Relaxed structures from a DFT study of a Si vacancy near the interface of pseudomorphic Si0.5Ge0.5 on Si(001)

They can include metastable forms and reference structures, such as a clean host or a free molecule. Learned potentials proposed many of the starting structures, and made any amorphous part.

A periodic cell (Ge60Si179, charge -1, net moment 1 μB), relaxed in r2SCAN:
239
Lattice="12.174 0 0 0 12.174 0 0 0 33.1968" pbc="T T T"
Ge 7.903 0.593 0.696
Si 11.584 1.816 0.681
Si 3.037 3.019 0.734
Si 6.668 4.263 0.678
Ge 10.341 5.47 0.674
Ge 1.828 6.669 0.721
Si 5.459 7.962 0.693
Ge 9.113 9.16 0.707
Ge 0.623 10.31 0.705
Si 4.261 11.57 0.729
Ge 0.024 0.023 2.121
Si 3.65 1.209 2.12
Ge 7.249 2.454 2.117
Ge 10.995 3.629 2.109
Si 2.411 4.817 2.12
Ge 6.072 6.11 2.062
Ge 9.783 7.318 2.138
Si 1.226 8.498 2.132
Si 4.889 9.763 2.103
Si 8.479 10.963 2.134
Si 1.862 0.623 3.528
Si 5.442 1.799 3.528
Ge 9.125 3.049 3.533
Si 0.624 4.265 3.533
Ge 4.225 5.482 3.511
Ge 7.896 6.736 3.538
Si 11.633 7.887 3.53
Ge 3.053 9.156 3.52
Si 6.679 10.37 3.519
Ge 10.316 11.563 3.519
Si 6.081 0.008 4.912
Si 0.024 6.075 4.905
Si 3.646 7.315 4.916
Si 7.284 8.573 4.908
Ge 10.994 9.71 4.92
Si 2.467 11.014 4.919
Ge 9.727 1.222 5.004
Ge 1.228 2.441 4.961
Ge 4.863 3.63 4.958
Ge 8.498 4.883 4.979
Si 7.851 0.632 6.341
Ge 1.843 6.677 6.333
Ge 5.472 7.921 6.306
Ge 9.12 9.105 6.335
Si 4.266 11.613 6.294
Si 11.578 1.83 6.392
Si 3.041 3.077 6.388
Si 6.686 4.237 6.37
Ge 10.394 5.493 6.367
Ge 0.646 10.433 6.351
Si 7.268 2.432 7.734
Si 10.998 3.643 7.747
Ge 4.855 9.798 7.72
Ge 8.553 11.005 7.737
Si 0.013 0.055 7.805
Ge 3.662 1.234 7.764
Si 2.473 4.877 7.777
Ge 6.087 6.073 7.772
Si 9.719 7.299 7.775
Ge 1.206 8.543 7.762
Ge 9.133 3.038 9.099
Si 7.923 6.718 9.148
Si 1.826 0.642 9.185
Si 5.491 1.888 9.165
Ge 0.636 4.26 9.183
Si 4.257 5.481 9.187
Ge 11.522 7.929 9.202
Ge 3.039 9.18 9.205
Ge 6.705 10.392 9.168
Si 10.382 11.57 9.16
Ge 8.52 4.894 10.54
Ge 6.121 0.088 10.596
Ge 9.743 1.205 10.572
Si 1.277 2.438 10.602
Si 4.847 3.667 10.559
Si 0.038 6.105 10.58
Ge 3.684 7.313 10.626
Ge 7.321 8.527 10.591
Si 10.913 9.781 10.582
Si 2.413 11.026 10.569
Si 7.943 0.651 12.036
Ge 11.607 1.834 11.994
Si 3.072 3.07 11.988
Ge 6.676 4.249 11.984
Ge 10.376 5.518 11.968
Si 1.828 6.67 11.979
Si 5.517 7.95 12.03
Si 9.123 9.214 11.998
Ge 0.585 10.397 11.961
Ge 4.237 11.631 11.981
Si 12.162 0.012 13.419
Si 3.691 1.283 13.389
Si 7.343 2.452 13.414
Ge 10.951 3.679 13.434
Si 2.44 4.88 13.37
Ge 6.065 6.112 13.436
Ge 9.686 7.36 13.393
Ge 1.229 8.516 13.356
Ge 4.941 9.813 13.431
Si 8.564 11.021 13.401
Ge 1.857 0.634 14.744
Ge 5.51 1.876 14.844
Si 9.101 3.095 14.823
Si 0.643 4.295 14.761
Si 4.214 5.479 14.803
Si 7.906 6.674 14.833
Ge 11.548 7.967 14.813
Ge 3.078 9.114 14.808
Si 10.357 11.597 14.801
Ge 6.784 10.524 14.918
Ge 9.72 1.256 16.228
Ge 1.263 2.487 16.174
Si 4.896 3.735 16.211
Si 8.437 4.852 16.238
Ge 12.169 6.077 16.199
Si 3.652 7.275 16.197
Ge 7.319 8.531 16.212
Si 10.96 9.808 16.201
Ge 2.489 10.989 16.217
Si 6.22 0.213 16.432
Si 11.615 1.84 17.542
Si 3.099 3.07 17.562
Si 10.296 5.446 17.55
Si 1.841 6.699 17.576
Si 5.451 7.906 17.569
Si 9.161 9.177 17.582
Si 0.613 10.369 17.572
Si 4.331 11.627 17.61
Si 6.68 4.122 17.673
Si 8.044 0.949 17.956
Si 0.007 0.011 18.926
Si 10.898 3.601 18.897
Si 2.419 4.86 18.924
Si 6.061 6.047 18.871
Si 9.73 7.298 18.907
Si 1.214 8.525 18.917
Si 4.879 9.749 18.921
Si 8.539 11.01 18.947
Si 3.69 1.264 18.955
Si 8.951 2.705 19.928
Si 5.601 1.912 20.15
Si 7.886 6.639 20.234
Si 1.841 0.612 20.271
Si 0.568 4.222 20.255
Si 4.252 5.466 20.276
Si 11.566 7.87 20.266
Si 3.044 9.133 20.271
Si 6.712 10.338 20.281
Si 10.384 11.506 20.304
Si 8.443 4.657 21.412
Si 6.08 0.047 21.564
Si 9.715 1.177 21.579
Si 1.197 2.417 21.627
Si 4.853 3.608 21.596
Si 12.15 6.037 21.617
Si 3.634 7.291 21.622
Si 7.3 8.476 21.614
Si 10.974 9.68 21.642
Si 2.436 10.955 21.63
Si 6.685 4.216 22.933
Si 10.267 5.359 22.864
Si 7.901 0.574 22.959
Si 11.533 1.804 22.959
Si 3.03 3.026 22.971
Si 1.805 6.667 22.978
Si 5.469 7.89 22.978
Si 9.121 9.086 22.977
Si 0.614 10.321 22.991
Si 4.278 11.567 22.959
Si 3.642 1.201 24.331
Si 7.296 2.405 24.319
Si 10.929 3.623 24.318
Si 2.423 4.846 24.338
Si 6.089 6.048 24.313
Si 9.707 7.213 24.278
Si 1.209 8.49 24.345
Si 4.864 9.728 24.326
Si 8.508 10.924 24.329
Si 12.151 12.154 24.329
Si 1.811 0.593 25.686
Si 5.472 1.806 25.69
Si 9.114 3.014 25.693
Si 0.585 4.243 25.685
Si 4.261 5.449 25.686
Si 7.902 6.659 25.688
Si 11.533 7.858 25.664
Si 3.041 9.108 25.693
Si 6.686 10.322 25.696
Si 10.329 11.538 25.695
Si 3.651 7.279 27.049
Si 10.935 9.698 27.039
Si 2.423 10.939 27.048
Si 9.727 1.193 27.061
Si 1.203 2.42 27.051
Si 4.865 3.628 27.058
Si 8.512 4.84 27.061
Si 12.159 6.064 27.058
Si 7.297 8.492 27.052
Si 6.077 12.153 27.054
Si 7.898 0.59 28.423
Si 11.558 1.808 28.42
Si 3.033 3.03 28.416
Si 6.687 4.237 28.428
Si 10.336 5.457 28.426
Si 1.82 6.681 28.415
Si 5.471 7.886 28.416
Si 9.116 9.11 28.421
Si 0.595 10.323 28.402
Si 4.248 11.549 28.415
Si 3.641 1.203 29.781
Si 7.292 2.412 29.796
Si 10.953 3.633 29.79
Si 2.433 4.859 29.783
Si 6.075 6.066 29.788
Si 9.724 7.286 29.787
Si 1.213 8.513 29.778
Si 4.862 9.719 29.77
Si 8.512 10.943 29.787
Si 0.001 12.154 29.776
Si 0.613 4.243 31.148
Si 11.556 7.906 31.136
Si 3.042 9.122 31.145
Si 6.677 10.337 31.143
Si 10.348 11.56 31.139
Si 1.826 0.591 31.155
Si 5.456 1.816 31.158
Si 9.124 3.025 31.152
Si 4.253 5.469 31.162
Si 7.893 6.684 31.154
Si 9.763 1.211 32.516
Si 1.231 2.423 32.526
Si 4.841 3.639 32.535
Si 8.483 4.846 32.504
Si 0.003 6.082 32.484
Si 3.664 7.31 32.518
Si 7.274 8.515 32.511
Si 10.953 9.737 32.494
Si 2.468 10.949 32.523
Si 6.051 12.156 32.511

A periodic cell (Ge60Si179, charge -1, net moment 1 μB), relaxed in r2SCAN:
239
Lattice="12.174 0 0 0 12.174 0 0 0 33.1968" pbc="T T T"
Ge 7.914 0.6 0.695
Si 11.595 1.825 0.677
Si 3.048 3.027 0.736
Si 6.679 4.27 0.675
Ge 10.35 5.477 0.669
Ge 1.836 6.675 0.719
Si 5.47 7.967 0.692
Ge 9.121 9.167 0.703
Ge 0.63 10.315 0.703
Si 4.27 11.576 0.731
Ge 0.022 0.024 2.117
Si 3.649 1.21 2.12
Ge 7.248 2.454 2.116
Ge 10.993 3.632 2.106
Si 2.41 4.819 2.12
Ge 6.072 6.11 2.061
Ge 9.782 7.32 2.136
Si 1.224 8.499 2.131
Si 4.89 9.763 2.104
Si 8.478 10.963 2.132
Si 1.857 0.614 3.526
Si 5.439 1.793 3.528
Ge 9.122 3.044 3.531
Si 0.62 4.259 3.532
Ge 4.224 5.477 3.511
Ge 7.894 6.732 3.537
Si 11.63 7.881 3.529
Ge 3.051 9.15 3.52
Si 6.677 10.364 3.521
Ge 10.314 11.558 3.517
Si 0.012 6.065 4.902
Si 3.635 7.305 4.916
Si 7.273 8.563 4.911
Ge 10.981 9.7 4.92
Si 2.453 11.002 4.92
Si 6.067 12.171 4.915
Ge 9.712 1.21 5.003
Ge 1.21 2.425 4.957
Ge 4.849 3.618 4.957
Ge 8.485 4.872 4.977
Si 7.835 0.614 6.343
Ge 1.83 6.659 6.33
Ge 5.458 7.905 6.308
Ge 9.107 9.089 6.34
Si 4.25 11.595 6.296
Si 11.559 1.81 6.393
Si 3.021 3.053 6.382
Si 6.672 4.219 6.368
Ge 10.381 5.476 6.364
Ge 0.63 10.415 6.353
Si 7.243 2.411 7.734
Si 10.971 3.621 7.744
Ge 4.828 9.775 7.725
Ge 8.527 10.984 7.744
Si 12.157 0.03 7.808
Ge 3.633 1.211 7.766
Si 2.442 4.846 7.768
Ge 6.064 6.049 7.77
Si 9.701 7.275 7.778
Ge 1.183 8.518 7.761
Ge 9.107 3.01 9.099
Si 7.901 6.688 9.145
Si 1.792 0.616 9.187
Si 5.462 1.86 9.166
Ge 0.606 4.232 9.181
Si 4.226 5.439 9.171
Ge 11.505 7.895 9.209
Ge 3.009 9.152 9.21
Ge 6.677 10.364 9.174
Si 10.354 11.537 9.171
Ge 8.486 4.861 10.54
Ge 6.078 0.057 10.6
Ge 9.708 1.176 10.577
Si 1.233 2.409 10.604
Si 4.809 3.634 10.559
Si 0.006 6.064 10.593
Ge 3.639 7.257 10.605
Ge 7.288 8.49 10.59
Si 10.881 9.738 10.591
Si 2.365 10.997 10.573
Si 7.905 0.613 12.035
Ge 11.566 1.801 12.007
Si 3.026 3.04 11.985
Ge 6.64 4.209 11.982
Ge 10.336 5.476 11.978
Si 1.799 6.625 11.989
Si 5.468 7.877 11.998
Si 9.091 9.158 12.005
Ge 0.541 10.367 11.98
Ge 4.185 11.6 11.981
Si 3.618 1.254 13.389
Si 7.294 2.411 13.413
Si 2.406 4.837 13.393
Ge 6.028 6.064 13.44
Ge 9.64 7.299 13.421
Ge 1.186 8.472 13.358
Ge 4.862 9.723 13.368
Si 8.528 10.973 13.384
Si 12.099 12.156 13.444
Ge 10.903 3.64 13.456
Ge 1.791 0.615 14.775
Ge 5.448 1.823 14.822
Si 9.041 3.046 14.844
Si 0.597 4.266 14.781
Si 4.191 5.433 14.825
Ge 11.51 7.929 14.819
Ge 3.033 9.069 14.809
Ge 6.71 10.381 14.8
Si 10.282 11.577 14.829
Si 7.855 6.597 14.869
Si 6.073 0.001 16.246
Ge 1.161 2.46 16.22
Si 4.84 3.663 16.233
Ge 12.135 6.05 16.218
Si 3.626 7.241 16.209
Ge 7.293 8.483 16.202
Si 10.921 9.775 16.194
Ge 2.42 10.947 16.22
Ge 9.59 1.22 16.281
Si 8.398 4.775 16.298
Si 11.491 1.824 17.601
Si 3.037 3.046 17.592
Si 10.264 5.422 17.585
Si 1.812 6.684 17.591
Si 5.436 7.887 17.57
Si 9.145 9.121 17.57
Si 0.559 10.349 17.578
Si 4.272 11.572 17.598
Si 7.73 0.659 17.779
Si 6.589 4.095 17.762
Si 12.163 0.009 18.93
Si 3.692 1.243 18.925
Si 6.05 6.072 18.925
Si 9.728 7.286 18.925
Si 1.203 8.525 18.925
Si 4.88 9.729 18.929
Si 8.515 10.931 18.92
Si 10.82 3.608 18.97
Si 2.404 4.864 18.953
Si 6.792 2.223 19.503
Si 1.851 0.632 20.253
Si 8.963 2.975 20.34
Si 0.542 4.24 20.279
Si 4.243 5.49 20.311
Si 7.898 6.675 20.279
Si 11.56 7.9 20.282
Si 3.039 9.151 20.273
Si 6.72 10.322 20.294
Si 10.339 11.569 20.287
Si 6.231 0.195 21.339
Si 5.057 3.565 21.367
Si 1.26 2.447 21.623
Si 0.011 6.085 21.642
Si 3.654 7.333 21.635
Si 7.325 8.502 21.642
Si 10.977 9.744 21.631
Si 2.477 10.998 21.616
Si 9.775 1.22 21.67
Si 8.534 4.871 21.661
Si 3.196 3.05 22.837
Si 4.394 11.689 22.816
Si 7.921 0.6 22.957
Si 11.618 1.835 22.994
Si 6.676 4.272 22.952
Si 10.367 5.486 23
Si 1.845 6.703 22.989
Si 5.492 7.928 22.99
Si 9.152 9.132 22.994
Si 0.647 10.364 22.977
Si 0.032 0.006 24.348
Si 3.71 1.246 24.266
Si 7.322 2.445 24.308
Si 10.987 3.656 24.349
Si 2.509 4.843 24.271
Si 6.098 6.091 24.339
Si 1.24 8.538 24.341
Si 4.918 9.828 24.254
Si 8.537 10.967 24.34
Si 9.763 7.312 24.358
Si 3.093 9.181 25.647
Si 1.884 0.629 25.66
Si 5.505 1.84 25.677
Si 9.145 3.045 25.689
Si 0.67 4.264 25.664
Si 4.278 5.484 25.692
Si 7.928 6.699 25.702
Si 11.592 7.928 25.71
Si 6.711 10.36 25.69
Si 10.368 11.575 25.699
Si 6.104 0.015 27.05
Si 1.256 2.444 27.04
Si 0.042 6.088 27.044
Si 3.675 7.335 27.024
Si 2.468 10.979 27.037
Si 9.757 1.226 27.061
Si 4.893 3.657 27.053
Si 8.542 4.869 27.059
Si 7.315 8.53 27.055
Si 10.974 9.754 27.069
Si 7.925 0.616 28.421
Si 11.597 1.837 28.408
Si 3.069 3.054 28.419
Si 6.714 4.261 28.424
Si 10.378 5.48 28.409
Si 1.856 6.723 28.408
Si 5.49 7.915 28.412
Si 9.139 9.142 28.423
Si 0.64 10.37 28.408
Si 4.282 11.577 28.416
Si 0.029 0.014 29.78
Si 3.665 1.225 29.785
Si 7.313 2.433 29.793
Si 10.981 3.656 29.78
Si 2.46 4.889 29.775
Si 6.093 6.088 29.781
Si 9.749 7.305 29.775
Si 1.235 8.544 29.777
Si 4.881 9.741 29.771
Si 8.53 10.967 29.79
Si 9.148 3.043 31.144
Si 0.638 4.266 31.14
Si 7.914 6.7 31.143
Si 11.575 7.927 31.13
Si 3.061 9.14 31.147
Si 6.695 10.353 31.144
Si 10.37 11.58 31.136
Si 1.849 0.614 31.161
Si 5.479 1.833 31.16
Si 4.274 5.486 31.161
Si 9.775 1.225 32.513
Si 1.245 2.443 32.525
Si 4.853 3.652 32.535
Si 8.495 4.858 32.497
Si 0.014 6.098 32.478
Si 3.675 7.323 32.517
Si 7.287 8.524 32.506
Si 10.963 9.751 32.49
Si 2.478 10.963 32.525
Si 6.062 12.167 32.513

A periodic cell (Ge60Si179, charge -1, net moment 1 μB), relaxed in r2SCAN:
239
Lattice="12.174 0 0 0 12.174 0 0 0 33.1968" pbc="T T T"
Ge 7.901 0.587 0.691
Si 11.582 1.809 0.675
Si 3.038 3.012 0.73
Si 6.667 4.256 0.672
Ge 10.337 5.463 0.667
Ge 1.827 6.661 0.715
Si 5.458 7.955 0.688
Ge 9.109 9.154 0.701
Ge 0.62 10.303 0.7
Si 4.261 11.562 0.725
Ge 0.017 0.012 2.111
Si 3.645 1.198 2.112
Ge 7.242 2.444 2.109
Ge 10.988 3.619 2.098
Si 2.408 4.808 2.11
Ge 6.067 6.1 2.053
Ge 9.777 7.309 2.128
Si 1.221 8.489 2.122
Si 4.886 9.753 2.096
Si 8.474 10.954 2.126
Si 1.855 0.605 3.514
Si 5.436 1.782 3.518
Ge 9.118 3.035 3.52
Si 0.619 4.249 3.516
Ge 4.223 5.466 3.499
Ge 7.891 6.722 3.526
Si 11.628 7.873 3.514
Ge 3.05 9.14 3.507
Si 6.676 10.355 3.51
Ge 10.311 11.549 3.508
Ge 1.216 2.42 4.939
Ge 4.854 3.61 4.943
Si 0.017 6.057 4.881
Si 3.641 7.297 4.899
Si 7.279 8.556 4.896
Ge 10.986 9.693 4.904
Si 2.459 10.993 4.903
Si 6.073 12.164 4.901
Ge 9.716 1.206 4.989
Ge 8.489 4.866 4.962
Si 7.844 0.609 6.327
Ge 10.389 5.473 6.34
Ge 1.835 6.651 6.306
Ge 5.465 7.899 6.288
Ge 9.116 9.084 6.321
Ge 0.638 10.406 6.332
Si 4.257 11.588 6.277
Si 11.567 1.811 6.371
Si 3.026 3.048 6.363
Si 6.679 4.211 6.35
Ge 3.649 1.208 7.742
Si 7.261 2.408 7.716
Si 10.986 3.626 7.721
Si 2.452 4.845 7.745
Ge 6.075 6.045 7.745
Ge 1.193 8.508 7.735
Ge 4.842 9.77 7.702
Ge 8.542 10.98 7.722
Si 0 0.03 7.774
Si 9.718 7.271 7.753
Si 5.479 1.856 9.139
Ge 9.13 3.01 9.076
Si 4.236 5.444 9.141
Si 7.919 6.68 9.111
Ge 6.691 10.362 9.147
Si 10.38 11.539 9.134
Si 1.807 0.615 9.154
Ge 0.619 4.239 9.161
Ge 11.521 7.889 9.186
Ge 3.02 9.143 9.177
Ge 9.744 1.174 10.542
Si 4.828 3.642 10.518
Ge 8.508 4.862 10.515
Ge 7.311 8.48 10.547
Si 2.384 10.992 10.529
Ge 6.099 0.055 10.572
Si 1.259 2.412 10.569
Si 0.029 6.069 10.582
Ge 3.659 7.261 10.582
Si 10.907 9.744 10.553
Si 3.053 3.042 11.941
Ge 6.655 4.208 11.944
Si 9.11 9.177 11.946
Ge 0.572 10.363 11.944
Ge 4.196 11.588 11.937
Si 7.944 0.612 11.989
Ge 11.606 1.791 11.977
Ge 10.358 5.473 11.96
Si 1.826 6.639 11.981
Si 5.495 7.888 11.961
Si 3.68 1.264 13.332
Ge 4.964 9.754 13.337
Si 8.508 10.958 13.342
Si 7.27 2.39 13.36
Ge 10.924 3.62 13.426
Si 2.431 4.828 13.36
Ge 6.054 6.071 13.397
Ge 9.687 7.344 13.36
Ge 1.246 8.502 13.357
Si 12.152 12.144 13.416
Ge 1.872 0.596 14.731
Si 10.301 11.555 14.746
Ge 5.547 1.542 14.813
Si 9.025 3.034 14.77
Si 0.62 4.246 14.753
Si 4.231 5.385 14.787
Si 7.881 6.718 14.785
Ge 11.55 7.956 14.794
Ge 3.136 9.093 14.783
Ge 6.642 10.726 14.849
Si 4.866 3.523 16.111
Si 8.469 4.872 16.141
Ge 7.301 8.641 16.117
Ge 9.432 1.121 16.176
Ge 1.143 2.409 16.179
Ge 0.006 6.06 16.173
Si 3.692 7.228 16.171
Si 11.011 9.82 16.176
Ge 2.738 11.033 16.217
Si 11.403 1.768 17.53
Si 3.05 3.011 17.539
Si 6.646 4.225 17.506
Si 10.297 5.445 17.525
Si 1.863 6.689 17.549
Si 5.497 7.915 17.535
Si 9.173 9.162 17.538
Si 0.728 10.399 17.52
Si 7.407 0.415 17.56
Si 4.758 11.726 17.586
Si 3.701 1.209 18.915
Si 7.233 2.386 18.882
Si 10.908 3.622 18.89
Si 2.442 4.846 18.895
Si 6.084 6.069 18.879
Si 9.74 7.301 18.875
Si 1.239 8.534 18.88
Si 4.918 9.756 18.902
Si 8.464 10.945 18.91
Si 12.162 12.17 18.887
Si 1.831 0.602 20.236
Si 9.086 3.001 20.239
Si 0.592 4.239 20.232
Si 7.913 6.677 20.244
Si 11.572 7.905 20.233
Si 3.058 9.153 20.242
Si 10.325 11.559 20.24
Si 5.457 1.862 20.323
Si 4.262 5.475 20.26
Si 6.71 10.286 20.321
Si 9.729 1.201 21.616
Si 1.217 2.427 21.605
Si 8.508 4.845 21.603
Si 12.172 6.073 21.598
Si 3.654 7.312 21.605
Si 10.941 9.724 21.599
Si 2.425 10.957 21.614
Si 6.082 12.161 21.625
Si 4.858 3.678 21.665
Si 7.312 8.47 21.659
Si 7.908 0.592 22.986
Si 11.562 1.817 22.969
Si 3.024 3.046 22.991
Si 6.698 4.264 23
Si 10.342 5.46 22.961
Si 1.823 6.69 22.963
Si 5.468 7.891 22.996
Si 9.139 9.105 22.992
Si 0.593 10.339 22.966
Si 4.252 11.56 22.981
Si 3.642 1.213 24.342
Si 7.303 2.423 24.345
Si 10.953 3.643 24.334
Si 2.421 4.871 24.346
Si 9.744 7.279 24.345
Si 1.207 8.512 24.33
Si 4.861 9.73 24.341
Si 8.519 10.939 24.345
Si 12.164 12.164 24.335
Si 6.081 6.078 24.365
Si 1.816 0.601 25.699
Si 5.472 1.817 25.701
Si 9.13 3.032 25.703
Si 0.598 4.259 25.705
Si 4.25 5.464 25.711
Si 7.915 6.686 25.712
Si 11.564 7.899 25.705
Si 3.033 9.12 25.696
Si 6.689 10.334 25.702
Si 10.342 11.555 25.704
Si 9.736 1.207 27.069
Si 1.211 2.43 27.061
Si 4.864 3.637 27.069
Si 8.518 4.854 27.07
Si 12.168 6.079 27.075
Si 3.641 7.295 27.062
Si 7.3 8.512 27.069
Si 10.951 9.728 27.066
Si 2.427 10.948 27.057
Si 6.08 12.163 27.061
Si 7.903 0.598 28.425
Si 11.564 1.818 28.428
Si 3.037 3.033 28.428
Si 6.691 4.245 28.431
Si 10.341 5.467 28.434
Si 1.821 6.689 28.433
Si 5.469 7.897 28.421
Si 9.123 9.124 28.431
Si 0.606 10.341 28.422
Si 4.253 11.554 28.42
Si 3.644 1.205 29.787
Si 7.293 2.417 29.796
Si 10.955 3.64 29.794
Si 2.435 4.862 29.791
Si 6.074 6.072 29.787
Si 9.724 7.294 29.791
Si 1.212 8.521 29.789
Si 4.862 9.724 29.776
Si 8.514 10.952 29.792
Si 0.006 12.167 29.789
Si 11.555 7.909 31.14
Si 3.044 9.123 31.15
Si 6.678 10.339 31.143
Si 10.35 11.564 31.142
Si 1.831 0.594 31.163
Si 5.459 1.816 31.158
Si 9.125 3.026 31.15
Si 0.615 4.244 31.151
Si 4.255 5.468 31.163
Si 7.892 6.686 31.151
Si 9.76 1.211 32.514
Si 1.23 2.424 32.527
Si 4.841 3.636 32.532
Si 8.48 4.845 32.499
Si 0 6.081 32.482
Si 3.663 7.308 32.516
Si 7.272 8.514 32.507
Si 10.949 9.737 32.493
Si 2.466 10.947 32.524
Si 6.051 12.154 32.509
